Relaxed point defects in Sr4PI5 (C2/m)

Each is one defect in a periodic cell, named by the atoms that it adds and removes. Nearby atoms may have rearranged, and its site needn't be the most stable one. Unless it was free, the lattice is the bulk crystal's, which may come from another functional.

Sr in place of one I atom (I24P5Sr21, charge +2, atomic moments summing to 0.2 μB), loosely relaxed in r2SCAN+rVV10:
50
Lattice="10.0384 -6.8817 -0.0501 2.2494 9.1756 -8.7627 7.789 6.8817 8.7127" pbc="T T T"
I 8.442 4.579 -7.386
Sr 11.702 4.603 -6.925
I 4.932 6.867 -5.849
I 4.877 11.475 -5.82
I 11.178 -2.192 -4.441
I 11.116 6.799 -4.435
Sr 14.119 2.295 -3.783
I 7.325 0.068 -3.143
I 7.338 4.66 -3.062
I 7.317 9.148 -3.062
Sr 10.419 -4.56 -2.118
Sr 10.373 0.015 -2.05
Sr 10.414 4.613 -1.986
Sr 10.51 9.131 -2.026
I 3.713 2.39 -1.559
I 13.776 9.045 -1.552
I 13.775 4.605 -1.443
I 3.741 6.879 -1.442
Sr 17.094 9.168 -0.958
Sr 7.029 -2.29 -0.918
Sr 7.046 2.312 -0.826
Sr 7.126 6.851 -0.676
Sr 7.12 11.5 -0.746
P 9.97 -2.289 -0.093
P 9.997 2.29 -0.054
P 10.014 11.459 -0.073
P 10.021 6.883 -0.006
Sr 2.88 0.004 0.524
Sr 12.943 11.395 0.588
Sr 12.864 -2.28 0.675
Sr 12.862 2.282 0.893
Sr 12.91 6.935 0.885
I 6.155 -0.022 1.381
I 16.236 2.322 1.398
I 16.269 6.925 1.391
I 6.156 4.562 1.465
Sr 9.469 -0.032 1.932
Sr 9.522 13.758 1.854
Sr 9.503 4.567 1.985
Sr 9.543 9.206 1.976
I 12.574 -0.099 3.023
I 12.643 9.296 3.027
I 12.596 4.6 3.067
I 8.806 2.233 4.319
I 8.833 6.89 4.314
I 15.12 2.285 5.548
I 15.099 -2.376 5.598
Sr 8.179 4.568 6.653
I 11.498 4.529 7.122
P 17.772 0.003 8.626

Sr in place of one P atom (I25P4Sr21, charge +1), relaxed in r2SCAN+rVV10:
50
Lattice="10.0384 -6.8817 -0.0501 2.2494 9.1756 -8.7627 7.789 6.8817 8.7127" pbc="T T T"
I 8.504 4.832 -6.862
Sr 11.913 4.757 -6.69
I 5.009 11.491 -5.725
I 5.001 6.895 -5.562
I 11.134 2.282 -4.493
I 11.363 6.932 -4.287
I 1.921 4.496 -4.112
I 7.533 9.218 -3.078
I 7.387 4.493 -3.025
I 7.286 0.134 -2.932
Sr 10.449 -0.074 -2.079
Sr 10.382 -4.653 -1.952
Sr 10.508 4.541 -2.008
Sr 10.581 9.124 -1.899
I 3.769 2.021 -1.479
I 13.864 4.572 -1.524
I 3.823 6.894 -1.52
I 13.96 9.118 -1.31
Sr 7.174 6.839 -0.873
Sr 7.228 -2.499 -0.817
Sr 7.163 11.456 -0.772
Sr 7.089 2.293 -0.669
P 10.127 -2.305 -0.005
P 10.052 2.25 -0.027
P 10.085 6.814 0.036
Sr 17.247 9.217 -0.01
P 10.092 11.419 0.063
Sr 3.006 4.449 0.547
Sr 12.953 2.231 0.627
Sr 3.064 -0.1 0.896
Sr 12.99 6.716 0.85
Sr 13.036 11.431 0.931
I 6.268 9.06 1.318
I 6.307 -0.102 1.495
I 6.236 4.629 1.512
I 16.329 6.547 1.695
Sr 9.545 -0.034 1.918
Sr 9.536 4.517 1.977
Sr 9.589 9.09 2.064
Sr 9.681 13.545 2.177
I 12.681 -0.23 2.85
I 12.617 4.34 3.103
I 12.746 9.019 3.054
I 9.042 2.219 4.445
I 8.807 6.783 4.433
I 16.059 3.598 4.767
Sr 13.953 1.411 5.291
I 15.164 -1.934 5.983
Sr 8.334 4.466 6.827
I 11.662 4.412 7.287

Sr in place of one P atom (I25P4Sr21, charge -1, atomic moments summing to 1.1 μB), relaxed in r2SCAN+rVV10:
50
Lattice="10.0384 -6.8817 -0.0501 2.2494 9.1756 -8.7627 7.789 6.8817 8.7127" pbc="T T T"
I 8.388 4.802 -7.075
Sr 11.884 4.618 -6.961
I 4.846 7.025 -5.701
I 4.957 11.413 -5.747
I 11.156 2.374 -4.497
I 11.22 6.862 -4.456
I 7.418 -0.031 -3.034
I 7.412 4.608 -3.046
I 7.245 9.195 -3
Sr 10.901 -4.003 -2.194
Sr 10.55 0.152 -2.077
Sr 10.524 4.594 -2.045
Sr 10.34 9.023 -2.025
I 4.02 2.468 -1.543
I 13.841 4.62 -1.514
I 3.802 6.901 -1.459
I 13.578 9.202 -1.539
Sr 7.275 -2.391 -0.773
Sr 7.199 2.286 -0.763
Sr 7.08 6.853 -0.745
Sr 7.15 11.532 -0.716
Sr 16.562 9.217 -0.429
P 10.173 -2.12 -0.085
P 10.094 2.342 -0.028
P 9.981 6.815 0.009
P 10.026 11.275 -0.011
Sr 2.946 -0.001 0.547
Sr 12.982 2.311 0.742
Sr 13.027 -2.286 0.802
Sr 12.873 6.846 0.761
Sr 12.898 11.53 0.872
I 6.281 -0.048 1.391
I 16.276 2.268 1.467
I 6.288 4.579 1.535
I 16.101 6.722 1.594
Sr 9.573 13.855 1.755
Sr 9.638 -0.015 1.901
Sr 9.571 4.553 1.984
Sr 9.542 9.113 1.991
I 12.715 0.037 3.061
I 12.65 4.547 3.069
I 12.652 9.138 3.052
I 18.904 4.82 4.072
I 8.626 2.083 4.153
I 9.067 6.842 4.509
I 15.391 2.128 5.714
I 15.322 -2.136 5.796
Sr 8.595 3.977 6.656
I 11.806 4.367 7.178
Sr 7.314 6.898 7.365

Sr in place of one P atom (I25P4Sr21, charge -3), relaxed in r2SCAN+rVV10:
50
Lattice="10.0384 -6.8817 -0.0501 2.2494 9.1756 -8.7627 7.789 6.8817 8.7127" pbc="T T T"
Sr 12.264 2.268 -8.638
I 8.405 4.608 -7.266
Sr 11.748 4.876 -6.668
I 14.923 4.573 -5.745
I 4.869 6.89 -5.657
I 11.163 2.318 -4.442
I 1.119 4.528 -4.322
I 11.134 6.993 -4.349
I 7.403 -0.035 -3.073
I 7.401 4.597 -3.086
I 7.313 9.221 -3.034
Sr 10.527 -4.498 -2.061
Sr 10.507 0.012 -2.024
Sr 10.498 4.589 -2.02
Sr 10.408 9.204 -1.981
I 13.823 4.618 -1.551
I 13.696 9.217 -1.608
I 3.882 2.316 -1.54
I 3.79 6.865 -1.492
Sr 16.898 9.182 -0.93
Sr 7.17 -2.388 -0.789
Sr 7.154 2.275 -0.799
Sr 7.117 6.878 -0.788
Sr 7.133 11.584 -0.757
P 10.055 2.317 -0.051
P 10.006 6.874 -0.054
P 10.061 -2.242 -0.038
P 10.003 11.423 -0.023
Sr 12.933 -2.38 0.681
Sr 12.943 2.307 0.683
Sr 12.907 6.908 0.687
Sr 12.895 11.562 0.688
Sr 3.207 -0.025 0.769
I 16.267 2.317 1.387
I 6.247 4.566 1.45
I 6.372 -0.032 1.498
I 16.18 6.903 1.455
Sr 9.649 0.021 1.904
Sr 9.566 4.598 1.929
Sr 9.55 9.141 1.95
Sr 9.496 13.514 2.087
I 12.746 -0.02 2.952
I 12.668 4.593 2.972
I 12.667 9.209 2.971
I 8.908 2.249 4.289
I 8.899 6.845 4.33
I 15.184 2.307 5.541
I 5.091 4.551 5.611
Sr 8.269 4.419 6.653
I 11.669 4.531 7.157

Sr in place of one P atom (I25P4Sr21, charge -2, atomic moments summing to 0.3 μB), relaxed in r2SCAN+rVV10:
50
Lattice="10.0384 -6.8817 -0.0501 2.2494 9.1756 -8.7627 7.789 6.8817 8.7127" pbc="T T T"
Sr 12.802 2.281 -7.473
I 8.274 4.814 -7.26
Sr 11.544 5.216 -6.785
I 4.743 7.062 -5.76
I 4.795 11.316 -5.811
I 11.005 2.33 -4.643
I 11.343 7.091 -4.278
I 7.417 0.037 -3.162
I 7.412 4.639 -3.167
I 7.352 9.149 -3.12
Sr 10.528 0.071 -2.095
Sr 10.486 4.627 -2.071
Sr 10.436 9.194 -1.979
Sr 10.5 -4.693 -1.833
I 3.987 2.438 -1.729
I 13.778 4.616 -1.606
I 3.793 6.879 -1.573
I 13.783 9.231 -1.472
Sr 7.16 -2.326 -0.948
Sr 7.19 2.319 -0.86
Sr 7.091 6.848 -0.819
Sr 7.045 11.459 -0.843
Sr 17.131 9.177 -0.638
P 10.009 -2.081 -0.115
P 10.089 2.372 -0.12
P 9.984 6.846 -0.063
P 9.897 11.301 -0.004
Sr 3.509 -0.023 0.361
Sr 12.88 -2.417 0.594
Sr 12.965 2.283 0.635
Sr 12.874 6.899 0.689
Sr 12.796 11.626 0.659
I 16.249 2.257 1.376
I 6.212 4.545 1.418
I 6.49 -0.002 1.458
I 16.072 6.715 1.486
Sr 9.729 0.161 1.893
Sr 9.531 4.575 1.927
Sr 9.507 9.038 1.987
Sr 9.249 13.203 2.12
I 12.811 -0.06 2.903
I 12.651 4.553 2.941
I 12.649 9.25 2.922
I 8.873 2.315 4.368
I 8.899 6.791 4.377
I 8.886 11.231 4.528
I 15.203 2.161 5.618
I 15.1 -2.264 5.68
Sr 8.187 4.577 6.886
I 11.681 4.409 6.973
